Relaxed surfaces of La2Pt4Al3 (Cmce)

Miller indices refer to the conventional cell with roughly a = 5.7 Å, b = 15.8 Å, c = 7.6 Å. A slab's termination, or an adsorbate's site, needn't be the most stable one. Unless it was free, the lattice is the bulk crystal's, which may come from another functional.

A (010) slab (12 Al, 8 La and 16 Pt atoms), relaxed in r2SCAN with the first 16 atoms held:
36
Lattice="5.7534 0 0 0 7.5112 0 0 0 30.857" pbc="T T F"
Al 1.438 5.633 12.459
Al 4.315 5.633 12.459
Al 1.438 1.878 13.167
Al 4.315 1.878 13.167
Pt 2.877 3.939 13.865
Pt 0 7.328 13.865
La 0 4.439 15.09
La 2.877 6.828 15.09
Pt 1.438 1.878 15.767
Pt 4.315 1.878 15.767
Al 0 0 16.786
Al 2.877 3.756 16.786
Pt 1.438 5.633 17.806
Pt 4.315 5.633 17.806
La 2.877 0.683 18.483
La 0 3.072 18.483
Pt 1.438 1.878 8.189
Pt 4.315 1.878 8.189
Al 0 3.824 8.962
Al 2.877 7.443 8.962
Pt 1.438 5.633 9.965
Pt 4.315 5.633 9.965
La 0 0.646 10.406
La 2.877 3.109 10.406
Pt 2.877 0.193 11.826
Pt 0 3.562 11.826
Pt 0 0.178 19.766
Pt 2.877 3.577 19.766
Al 1.438 5.633 20.425
Al 4.315 5.633 20.425
Al 1.438 1.878 21.126
Al 4.315 1.878 21.126
Pt 0 3.943 21.764
Pt 2.877 7.323 21.764
La 2.877 4.193 22.898
La 0 7.074 22.898

A (010) slab (12 Al, 8 La and 16 Pt atoms), relaxed in r2SCAN with the first 18 atoms held:
36
Lattice="5.7534 0 0 0 7.5112 0 0 0 31.534" pbc="T T F"
Pt 0 0.183 12.438
Pt 2.877 3.572 12.438
Al 1.438 5.633 13.136
Al 4.315 5.633 13.136
Al 1.438 1.878 13.844
Al 4.315 1.878 13.844
Pt 0 3.939 14.542
Pt 2.877 7.328 14.542
La 2.877 4.439 15.767
La 0 6.828 15.767
Pt 1.438 1.878 16.444
Pt 4.315 1.878 16.444
Al 2.877 0 17.463
Al 0 3.756 17.463
Pt 1.438 5.633 18.483
Pt 4.315 5.633 18.483
La 0 0.683 19.16
La 2.877 3.072 19.16
La 2.877 6.759 8.057
Pt 1.447 1.694 8.736
Pt 4.306 1.694 8.736
Al 2.877 3.653 9.657
Al 0 7.462 9.792
Pt 1.465 5.594 10.529
Pt 4.288 5.594 10.529
La 0 3.089 11.089
La 2.877 0.673 11.275
Pt 2.877 0.18 20.269
Pt 0 3.558 20.401
Al 1.495 5.663 21.077
Al 4.258 5.663 21.077
Al 1.472 1.745 21.854
Al 4.281 1.745 21.854
Pt 2.877 3.825 22.238
Pt 0 7.264 22.229
La 0 4.234 23.408

A (021) slab (24 Al, 16 La and 32 Pt atoms), relaxed in r2SCAN:
72
Lattice="11.307 0 0 2.9275 11.1281 0 0 0 26.5575" pbc="T T F"
Al 9.412 3.476 8.148
La 7.294 0.859 8.55
La 8.871 6.796 8.548
La 1.543 2.626 8.591
La 3.08 8.063 8.613
Pt 3.444 5.043 8.78
Pt 4.821 10.629 8.777
Al 4.112 0.397 9.369
Al 4.976 3.183 9.384
Al 5.699 5.912 9.364
Al 6.332 8.771 9.355
Pt 7.374 4.025 9.597
Pt 8.674 9.619 9.757
Pt 9.718 1.792 9.943
Pt 10.524 4.782 9.946
Pt 11.316 7.519 9.913
Pt 11.976 10.143 9.916
Al 1.56 5.555 10.401
Al 2.976 11.095 10.43
Pt 2.269 0.938 11.247
Pt 5.45 1.512 11.312
Pt 3.024 3.632 11.252
Pt 3.785 6.481 11.251
Pt 6.917 7.133 11.302
Pt 4.457 9.19 11.25
Al 7.88 2.393 11.559
Al 8.62 5.182 11.56
Al 9.41 7.935 11.595
Al 10.136 10.709 11.602
La 11.295 2.984 12.223
La 12.774 8.531 12.237
La 5.605 4.486 12.635
La 7.064 10.031 12.613
Pt 9.314 0.542 12.846
Pt 10.767 6.082 12.891
Al 3.237 2.116 13.266
Al 4.681 7.699 13.292
Pt 8.457 3.734 13.666
Pt 9.91 9.274 13.712
La 2.312 5.33 13.922
La 3.781 10.913 13.945
La 6.45 1.284 14.321
La 7.93 6.831 14.334
Al 9.814 1.881 14.962
Al 10.604 4.634 14.998
Al 11.344 7.423 14.998
Al 12.016 10.235 14.956
Pt 2.467 8.304 15.245
Pt 3.46 0.626 15.307
Pt 1 2.682 15.256
Pt 4.132 3.334 15.306
Pt 4.893 6.183 15.305
Pt 5.649 8.877 15.311
Al 7.868 9.849 16.127
Al 6.357 4.26 16.157
Pt 7.908 2.297 16.645
Pt 8.7 5.034 16.612
Pt 9.506 8.023 16.614
Pt 10.175 10.8 16.642
Pt 10.55 0.196 16.8
Pt 11.85 5.79 16.961
Al 1.585 1.045 17.203
Al 2.218 3.904 17.194
Al 2.941 6.633 17.174
Al 3.805 9.419 17.189
Pt 4.474 4.773 17.778
Pt 6.024 10.315 17.781
La 4.837 1.752 17.944
La 10.353 3.019 18.01
La 6.374 7.19 17.966
La 11.93 8.956 18.008
Al 9.812 6.34 18.41

A (101) slab (30 Al, 20 La and 40 Pt atoms), relaxed in r2SCAN:
90
Lattice="9.4614 0 0 0 15.894 0 0 0 25.6058" pbc="T T F"
La 6.202 1.937 7.803
La 1.471 13.957 7.803
Al 9.004 3.701 8.096
Al 4.273 12.193 8.096
Pt 8.883 1.143 8.341
Al 4.137 4.453 8.312
Pt 4.241 6.94 8.342
Al 1.782 7.823 8.256
Al 6.513 8.071 8.256
Pt 8.971 8.954 8.342
Al 8.867 11.441 8.312
Pt 4.152 14.751 8.341
Pt 1.686 5.104 8.359
Pt 6.417 10.79 8.359
La 2.205 1.762 8.484
Pt 6.667 4.947 8.461
Pt 1.936 10.947 8.461
La 6.935 14.132 8.484
La 8.847 6.286 9.989
La 4.117 9.608 9.989
Al 4.678 0.129 10.449
Pt 4.588 2.867 10.372
Pt 9.319 13.027 10.372
Al 9.409 15.765 10.449
Pt 7.068 0.992 10.505
Al 7.127 3.565 10.524
Al 2.396 12.329 10.524
Pt 2.337 14.902 10.505
Al 2.382 4.298 10.566
Pt 2.32 6.926 10.602
Pt 7.05 8.968 10.602
Al 7.113 11.596 10.566
Pt 0.203 2.928 10.679
Pt 4.933 12.966 10.679
La 5.25 6.255 10.977
La 0.519 9.639 10.977
La 2.407 1.685 12.399
La 7.137 14.209 12.399
Pt 7.568 4.978 12.636
Pt 2.838 10.916 12.636
Pt 5.347 0.989 12.803
Al 5.347 3.573 12.803
Al 0.616 4.378 12.803
Pt 0.616 6.96 12.803
Al 2.981 7.947 12.803
Al 7.712 7.947 12.803
Pt 5.347 8.934 12.803
Al 5.347 11.516 12.803
Al 0.616 12.321 12.803
Pt 0.616 14.905 12.803
Pt 3.125 4.978 12.97
Pt 7.856 10.916 12.97
La 8.287 1.685 13.206
La 3.556 14.209 13.206
La 5.444 6.255 14.629
La 0.713 9.639 14.629
Pt 1.029 2.928 14.927
Pt 5.76 12.966 14.927
Al 8.311 4.298 15.04
Pt 8.374 6.926 15.003
Pt 3.643 8.968 15.003
Al 3.581 11.596 15.04
Pt 3.626 0.992 15.101
Al 3.567 3.565 15.082
Al 8.297 12.329 15.082
Pt 8.357 14.902 15.101
Al 6.016 0.129 15.157
Pt 6.105 2.867 15.234
Pt 1.375 13.027 15.234
Al 1.285 15.765 15.157
La 1.846 6.286 15.617
La 6.577 9.608 15.617
La 8.489 1.762 17.122
Pt 4.027 4.947 17.145
Pt 8.757 10.947 17.145
La 3.758 14.132 17.122
Pt 9.007 5.104 17.247
Pt 4.277 10.79 17.247
Pt 1.811 1.143 17.265
Al 6.557 4.453 17.294
Pt 6.453 6.94 17.264
Al 8.912 7.823 17.35
Al 4.181 8.071 17.35
Pt 1.722 8.954 17.264
Al 1.826 11.441 17.294
Pt 6.541 14.751 17.265
Al 1.69 3.701 17.51
Al 6.421 12.193 17.51
La 4.492 1.937 17.803
La 9.223 13.957 17.803

A (041) slab (36 Al, 24 La and 48 Pt atoms), relaxed in r2SCAN:
108
Lattice="11.5067 0 0 -2.8767 16.9948 0 0 0 26.1769" pbc="T T F"
La 5.752 9.835 7.846
La 0.002 9.531 7.883
Al 5.756 13.596 8.127
Al 1.506 6.818 8.381
Al 10 6.82 8.377
Al 4.346 6.917 8.409
Al 7.158 6.92 8.406
Pt 2.892 8.998 8.834
Pt 8.613 9 8.828
La 2.766 12.351 8.917
La 8.744 12.353 8.917
Pt 2.875 4.71 9.166
Pt 8.632 4.714 9.159
Pt -1.339 14.777 9.641
Al -2.831 16.879 9.646
Al 2.834 16.874 9.639
Pt 4.188 14.741 9.691
Pt 7.325 14.746 9.683
Pt 1.341 14.775 9.651
Pt 1.484 2.027 9.765
Pt 4.27 2.017 9.765
Pt 7.217 2.011 9.768
Pt 10.045 2.021 9.77
La 0 4.584 10.124
La 5.754 4.585 10.102
Pt 0.004 12.056 10.253
Pt 5.746 12.093 10.253
Pt 0.002 7.817 10.411
Pt 5.752 7.843 10.462
Al -1.433 10.006 10.747
Al 4.307 10.04 10.739
Al 7.199 10.046 10.734
Al 1.433 10.005 10.751
La 5.757 16.727 11.231
La 2.886 6.799 11.268
La 8.621 6.8 11.263
La -0.003 16.753 11.294
Al 2.875 3.281 11.517
Al 8.632 3.271 11.5
Al -1.458 13.632 11.843
Al 1.472 13.626 11.847
Al 4.281 13.568 11.882
Al 7.214 13.573 11.876
Pt 2.846 11.477 12.347
Pt 8.664 11.483 12.339
Pt 2.913 15.78 12.391
Pt 8.59 15.772 12.398
La -0.002 1.866 12.493
La 5.754 1.899 12.469
Pt -1.4 8.777 13.022
Pt 1.403 8.779 13.03
Pt 4.343 8.789 13.026
Pt 7.159 8.787 13.016
Pt 10.103 4.5 13.147
Al 0 6.639 13.088
Al 5.753 6.639 13.088
Pt 1.4 4.502 13.155
Pt 4.348 4.491 13.16
Pt 7.163 4.49 13.151
La 0.002 11.412 13.684
La 5.753 11.38 13.708
Pt 2.842 1.795 13.838
Pt 8.661 1.801 13.83
Pt 0.04 14.501 13.779
Pt 5.717 14.494 13.786
Al -1.418 16.641 14.334
Al 7.158 16.648 14.33
Al 1.416 16.7 14.301
Al 4.349 16.705 14.295
Al 2.875 10.007 14.677
Al 8.632 9.998 14.66
La 2.886 6.479 14.914
La 8.621 6.48 14.909
La 2.873 13.546 14.946
La 8.633 13.521 14.882
Al 4.308 3.233 15.442
Al 7.2 3.238 15.438
Al 1.433 3.273 15.43
Al 10.073 3.274 15.426
Pt 5.754 5.436 15.714
Pt -0.002 5.462 15.766
Pt -0.004 1.222 15.924
Pt 5.761 1.185 15.924
La 0 8.695 16.053
La 5.753 8.693 16.075
Pt -1.484 11.252 16.412
Pt 1.462 11.258 16.407
Pt 4.29 11.267 16.409
Pt 7.237 11.261 16.412
Al -0.046 13.395 16.531
Al 5.796 13.4 16.538
Pt -1.538 15.496 16.535
Pt 1.305 15.528 16.494
Pt 4.443 15.533 16.486
Pt 7.29 15.498 16.526
Pt 2.875 8.565 17.018
Pt 8.631 8.568 17.011
La 2.763 0.925 17.26
La 8.741 0.928 17.26
Pt 2.894 4.278 17.349
Pt 8.614 4.281 17.343
Al 4.348 6.359 17.771
Al 7.161 6.362 17.768
Al 1.507 6.458 17.8
Al 10 6.461 17.796
Al 2.874 16.678 18.049
La 5.754 3.443 18.331
La -0.002 3.747 18.294

A (150) slab (24 Al, 16 La and 32 Pt atoms), relaxed in r2SCAN:
72
Lattice="7.5112 0 0 0 16.4328 0 0 0 25.9974" pbc="T T F"
Al 5.825 1.781 7.934
La 6.888 6.72 8.045
La 0.418 13.671 8.112
Pt 1.633 8.383 8.288
Pt 0.034 0.072 8.412
Al 7.464 10.218 8.36
Pt 5.727 12.014 8.481
Al 1.727 1.93 8.59
Pt 7.314 3.678 8.687
Al 5.249 15.692 8.959
La 3.176 10.875 9.29
La 4.419 4.255 9.376
Pt 3.598 13.875 9.37
Pt 1.871 5.859 9.485
Pt 3.927 1.308 9.714
Al 3.713 7.623 9.69
Pt 5.611 9.292 9.74
Al 2.12 15.89 9.77
Al 5.69 13.146 10.626
Pt 0.264 11.529 10.681
Pt 1.886 3.346 10.763
La 6.805 1.656 10.936
Al 7.461 5.026 10.958
Pt 5.667 6.794 11.096
La 0.681 8.392 11.057
Al 1.911 13.394 11.146
Pt 7.39 14.996 11.157
Pt 3.616 9.009 12.047
Al 5.687 10.567 11.95
Pt 1.909 0.771 12.081
La 4.493 15.598 12.198
Al 3.798 2.537 12.266
La 3.133 5.859 12.44
Pt 3.994 12.505 12.507
Pt 5.658 4.286 12.573
Al 1.936 10.915 12.559
Al 5.692 8.036 13.438
Pt 1.902 14.665 13.424
Pt 0.239 6.446 13.49
La 6.889 13.092 13.557
Al 0.042 16.414 13.731
La 0.738 3.352 13.8
Pt 5.665 1.747 13.916
Al 1.931 8.384 14.047
Pt 7.371 9.942 13.951
Pt 3.634 3.955 14.84
Al 5.667 5.557 14.851
La 4.436 10.559 14.941
Pt 1.911 12.156 14.902
Al 3.705 13.924 15.039
La 3.049 0.862 15.062
Pt 5.642 15.605 15.234
Pt 4.019 7.422 15.316
Al 1.935 5.804 15.371
Al 5.875 3.06 16.228
Pt 0.172 1.21 16.284
Pt 1.856 9.659 16.257
Al 7.468 11.327 16.308
Pt 5.627 13.092 16.513
Pt 7.354 5.075 16.627
La 0.664 14.696 16.621
La 6.932 8.076 16.707
Al 1.494 3.259 17.039
Pt 3.559 15.273 17.31
Al 5.482 0.588 17.407
Pt 1.972 6.937 17.516
Pt 3.789 2.446 17.586
Al 3.709 8.732 17.638
Pt 5.389 10.568 17.71
La 4.173 5.28 17.885
La 3.133 12.231 17.952
Al 2.07 0.737 18.063
